Relaxed structures from a DFT study of an interstitial N2 molecule in amorphous In-Ga-Zn oxide (In:Ga:Zn = 1:1:4)

They can include metastable forms and reference structures, such as a clean host or a free molecule. Learned potentials proposed many of the starting structures, and made any amorphous part.

A periodic cell (Ga12In12N2O84Zn48), relaxed in r2SCAN:
158
Lattice="12.5053 0 0 0 12.5053 0 0 0 12.5053" pbc="T T T"
O 0.436 7.906 0.044
O 1.23 1.825 0.299
Zn 11.131 7.267 0.284
Ga 3.694 5.2 0.632
In 7.792 5.449 0.558
O 9.917 5.696 0.566
Zn 3.507 8.505 0.576
O 5.37 11.058 0.553
O 5.454 8.052 0.779
Zn 6.686 9.641 0.769
O 10.673 12.377 0.771
O 1.781 5.26 1.045
N 9.291 10.144 1.024
O 6.027 2.808 1.135
Ga 7.506 1.742 1.23
N 10.004 9.339 1.242
In 10.94 1.887 1.34
O 0.516 11.153 1.309
Zn 1.272 3.434 1.396
Zn 0.841 9.28 1.373
Zn 1.484 0.348 1.616
O 9.007 2.708 1.671
O 3.319 0.63 2.092
O 2.366 8.287 2.147
O 11.888 3.599 2.204
In 5.121 12.158 2.22
Zn 10.704 5.117 2.291
Zn 1.179 6.62 2.304
O 11.726 6.802 2.286
O 4.303 5.265 2.425
O 7.086 5.885 2.423
Zn 5.479 7.011 2.462
Zn 5.916 4.119 2.551
O 7.035 0.584 2.659
O 7.123 9.679 2.652
O 12.426 0.937 2.799
In 11.584 11.518 3.012
O 12.109 9.374 3.321
O 1.988 3.244 3.357
Zn 8.831 3.203 3.614
Ga 11.055 7.848 3.646
O 9.224 8.008 3.692
O 9.638 11.16 3.738
Zn 2.993 1.583 3.762
O 9.609 4.959 3.898
Ga 8.507 9.703 3.9
Zn 8.62 0.263 4.019
In 0.008 2.809 4.028
O 6.94 3.333 3.98
Zn 3.093 4.772 3.974
Zn 8.188 6.308 3.987
Zn 2.974 8.133 3.997
O 9.942 1.689 4.09
O 4.927 7.91 4.108
O 5.088 11.396 4.134
O 1.853 6.399 4.221
Zn 5.836 9.625 4.162
Zn 6.22 1.52 4.275
O 4.533 2.246 4.698
Zn 0.639 9.649 4.976
O 2.431 0.263 5.14
O 11.408 6.878 5.17
O 2.578 9.6 5.229
Zn 3.6 11.259 5.328
O 12.236 11.385 5.264
O 6.915 5.833 5.447
O 7.439 9.938 5.428
Zn 5.884 4.064 5.472
O 12.278 4.424 5.491
O 7.391 0.655 5.591
O 4.188 5.154 5.586
Ga 0.607 6.22 5.605
Zn 10.334 4.971 5.731
O 12.361 1.773 5.806
Zn 5.176 6.92 5.816
Ga 0.833 0.215 6.006
Zn 10.41 1.701 5.971
O 0.668 8.215 6.35
O 9.937 9.29 6.37
Zn 4.147 1.939 6.53
Zn 10.672 11.084 6.492
O 9.427 3.254 6.732
In 6.622 11.567 6.682
Zn 11.253 7.995 6.829
O 4.756 10.635 6.936
O 2.403 2.937 6.968
O 9.51 6.213 7.041
O 9.767 0.236 7.069
O 5.992 2.893 7.056
Zn 0.455 3.335 7.067
Zn 3.05 4.747 7.103
Ga 7.679 6.087 7.11
O 6.962 7.798 7.241
Ga 8.363 9.005 7.224
O 1.277 5.693 7.314
In 2.404 8.838 7.3
In 7.857 1.849 7.421
O 4.192 7.744 7.362
O 1.028 0.238 7.804
O 4.014 0.854 8.118
O 7.367 10.24 8.159
Zn 2.217 1.595 8.423
In 5.589 9.044 8.435
O 11.337 10.814 8.354
O 6.86 0.303 8.537
O 7.025 5.153 8.51
Zn 3.807 11.497 8.471
Zn 10.162 3.543 8.56
O 11.994 3.016 8.691
Zn 5.561 3.901 8.674
O 11.756 7.521 8.749
O 2.284 10.364 8.729
O 3.866 4.858 8.921
Ga 0.772 6.462 8.942
Zn 10.034 6.627 8.91
In 10.332 0.179 9.095
O 9.061 8.364 9.065
Zn 0.572 11.441 9.114
Zn 3.831 6.761 9.166
O 9.101 1.971 9.262
O 2.098 7.729 9.275
Zn 5.298 0.968 9.614
O 9.869 5.009 9.826
In 10.947 9.405 9.839
O 5.206 10.77 9.824
Zn 7.352 11.166 9.908
O 5.243 7.714 10.016
O 2.057 2.369 10.145
Zn 7.888 5.226 10.144
O 6.01 2.702 10.168
Zn 2.666 4.203 10.313
O 12.012 0.33 10.414
O 1.028 5.33 10.376
O 9.332 11.338 10.356
Zn 1.876 9.308 10.48
In 0.057 2.342 10.616
Zn 7.887 2.19 10.739
O 0.161 10.24 10.757
Ga 8.417 8.366 10.875
O 4.112 0.41 11.135
O 7.522 6.822 11.387
O 10.18 8.264 11.422
O 7.407 9.744 11.46
Ga 4.404 11.127 11.49
O 8.091 3.967 11.623
Zn 10.118 4.339 11.646
Ga 5.515 7.044 11.677
Zn 2.945 1.707 11.873
Zn 5.519 3.395 11.876
Zn 1.454 6.448 11.893
O 3.064 9.907 11.851
O 11.13 2.82 11.965
O 3.537 3.669 12.05
O 3.46 6.738 12.031
O 7.765 0.851 12.144
Zn 12.158 11.662 12.055
Zn 9.195 12.111 12.092
O 5.64 5.333 12.437

A periodic cell (Ga12In12N2O84Zn48), relaxed in HSE06:
158
Lattice="12.5053 0 0 0 12.5053 0 0 0 12.5053" pbc="T T T"
O 0.426 7.881 0.08
O 1.237 1.807 0.319
Zn 11.12 7.257 0.304
In 7.788 5.47 0.546
O 5.369 11.075 0.549
Ga 3.692 5.202 0.618
O 9.905 5.691 0.577
Zn 3.498 8.509 0.562
O 10.677 12.403 0.729
O 5.442 8.056 0.768
Zn 6.67 9.647 0.772
O 1.785 5.252 1.041
N 9.322 10.153 1.034
O 6.041 2.82 1.128
Ga 7.505 1.744 1.234
In 10.953 1.884 1.325
N 10.014 9.344 1.265
O 0.491 11.151 1.328
Zn 1.267 3.427 1.401
Zn 0.827 9.283 1.381
Zn 1.476 0.341 1.632
O 9.022 2.672 1.678
O 3.311 0.618 2.113
O 2.362 8.297 2.137
O 11.882 3.583 2.216
In 5.106 12.165 2.209
Zn 10.703 5.107 2.3
Zn 1.175 6.628 2.285
O 11.718 6.793 2.31
O 4.302 5.262 2.406
O 7.091 5.887 2.407
Zn 5.477 7.006 2.445
Zn 5.922 4.125 2.539
O 7.148 9.652 2.643
O 7.01 0.589 2.655
O 12.403 0.926 2.809
In 11.592 11.511 3.044
O 12.104 9.37 3.343
O 1.981 3.233 3.366
Zn 8.829 3.193 3.615
Ga 11.056 7.843 3.663
O 9.232 8.005 3.716
O 9.642 11.155 3.72
Zn 2.998 1.577 3.78
O 9.6 4.953 3.903
Ga 8.512 9.698 3.904
Zn 8.611 0.25 4.016
In 0.01 2.803 4.026
O 6.933 3.341 3.977
Zn 3.086 4.777 3.954
Zn 8.182 6.303 3.982
Zn 2.978 8.139 3.978
O 9.915 1.678 4.112
O 4.927 7.906 4.092
Zn 5.855 9.622 4.145
O 5.057 11.364 4.085
O 1.848 6.401 4.21
Zn 6.231 1.525 4.285
O 4.539 2.226 4.713
Zn 0.648 9.653 4.986
O 2.422 0.252 5.151
O 11.419 6.882 5.188
O 2.584 9.592 5.227
Zn 3.605 11.253 5.309
O 12.24 11.385 5.278
O 7.436 9.958 5.409
Zn 5.885 4.062 5.476
O 12.277 4.422 5.481
O 6.909 5.842 5.458
O 7.387 0.642 5.602
O 4.18 5.142 5.575
Ga 0.612 6.214 5.594
Zn 10.336 4.973 5.726
O 12.354 1.776 5.793
Zn 5.159 6.906 5.789
Ga 0.829 0.225 6.011
Zn 10.399 1.694 5.98
O 0.684 8.222 6.358
O 9.936 9.285 6.397
Zn 4.148 1.95 6.546
Zn 10.681 11.074 6.511
O 9.4 3.233 6.743
In 6.65 11.545 6.685
Zn 11.278 8.009 6.834
O 4.781 10.638 6.928
O 2.396 2.936 6.982
O 9.779 0.221 7.08
O 5.995 2.9 7.064
Zn 0.449 3.331 7.056
Zn 3.045 4.742 7.1
Ga 7.677 6.089 7.114
O 9.507 6.193 7.051
O 1.282 5.705 7.298
O 4.207 7.756 7.348
O 6.995 7.804 7.264
In 2.422 8.84 7.284
Ga 8.405 8.983 7.304
In 7.842 1.84 7.421
O 0.998 0.26 7.806
O 4.004 0.852 8.127
O 7.373 10.229 8.169
Zn 2.217 1.59 8.43
In 5.601 9.038 8.422
O 11.321 10.785 8.381
O 6.853 0.297 8.519
O 7.023 5.17 8.519
Zn 3.833 11.488 8.458
Zn 10.137 3.529 8.564
O 11.983 3.055 8.683
Zn 5.569 3.915 8.679
O 2.282 10.377 8.686
O 11.769 7.518 8.755
O 3.863 4.865 8.913
Ga 0.797 6.476 8.924
Zn 10.061 6.606 8.901
In 10.3 0.152 9.098
O 9.091 8.352 9.093
Zn 0.555 11.444 9.097
Zn 3.844 6.768 9.151
O 2.114 7.747 9.249
O 9.088 1.953 9.263
Zn 5.296 0.977 9.608
O 9.857 5.005 9.832
O 5.207 10.763 9.822
In 10.99 9.373 9.858
Zn 7.341 11.153 9.918
O 5.25 7.719 10.008
O 2.02 2.375 10.149
O 6.007 2.708 10.167
Zn 7.89 5.241 10.152
Zn 2.656 4.202 10.302
O 11.98 0.336 10.393
O 1.046 5.36 10.359
Zn 1.911 9.348 10.44
O 9.304 11.349 10.361
In 0.022 2.335 10.575
Zn 7.877 2.2 10.738
O 0.179 10.245 10.757
Ga 8.436 8.376 10.895
O 4.104 0.412 11.129
O 7.529 6.835 11.391
O 10.192 8.283 11.442
O 7.412 9.736 11.471
Ga 4.409 11.139 11.487
O 8.086 3.976 11.633
Zn 10.108 4.334 11.654
Ga 5.515 7.058 11.671
O 3.075 9.917 11.837
Zn 2.926 1.714 11.859
Zn 5.521 3.407 11.877
Zn 1.456 6.447 11.895
O 11.177 2.854 11.976
O 3.542 3.677 12.035
O 3.459 6.741 12.027
O 7.747 0.866 12.146
Zn 12.152 11.668 12.05
Zn 9.184 12.145 12.082
O 5.643 5.349 12.424
